Relaxed crystal structures

CoRh3 (Pm-3m), relaxed in r2SCAN:
{"group": "Pm-3m", "cell": {"a": 3.759}, "sites": [["Rh", "3c", 0, 0.5, 0.5], ["Co", "1a", 0, 0, 0]]}

NiPd3 (Pm-3m), relaxed in r2SCAN:
{"group": "Pm-3m", "cell": {"a": 3.826}, "sites": [["Pd", "3c", 0, 0.5, 0.5], ["Ni", "1a", 0, 0, 0]]}

HfCo3 (Pm-3m), relaxed in r2SCAN:
{"group": "Pm-3m", "cell": {"a": 3.704}, "sites": [["Co", "3c", 0, 0.5, 0.5], ["Hf", "1a", 0, 0, 0]]}

Ni3Pd (Pm-3m), relaxed in r2SCAN:
{"group": "Pm-3m", "cell": {"a": 3.608}, "sites": [["Ni", "3c", 0, 0.5, 0.5], ["Pd", "1a", 0, 0, 0]]}

Ni3Rh (Pm-3m), relaxed in r2SCAN:
{"group": "Pm-3m", "cell": {"a": 3.588}, "sites": [["Ni", "3c", 0, 0.5, 0.5], ["Rh", "1a", 0, 0, 0]]}
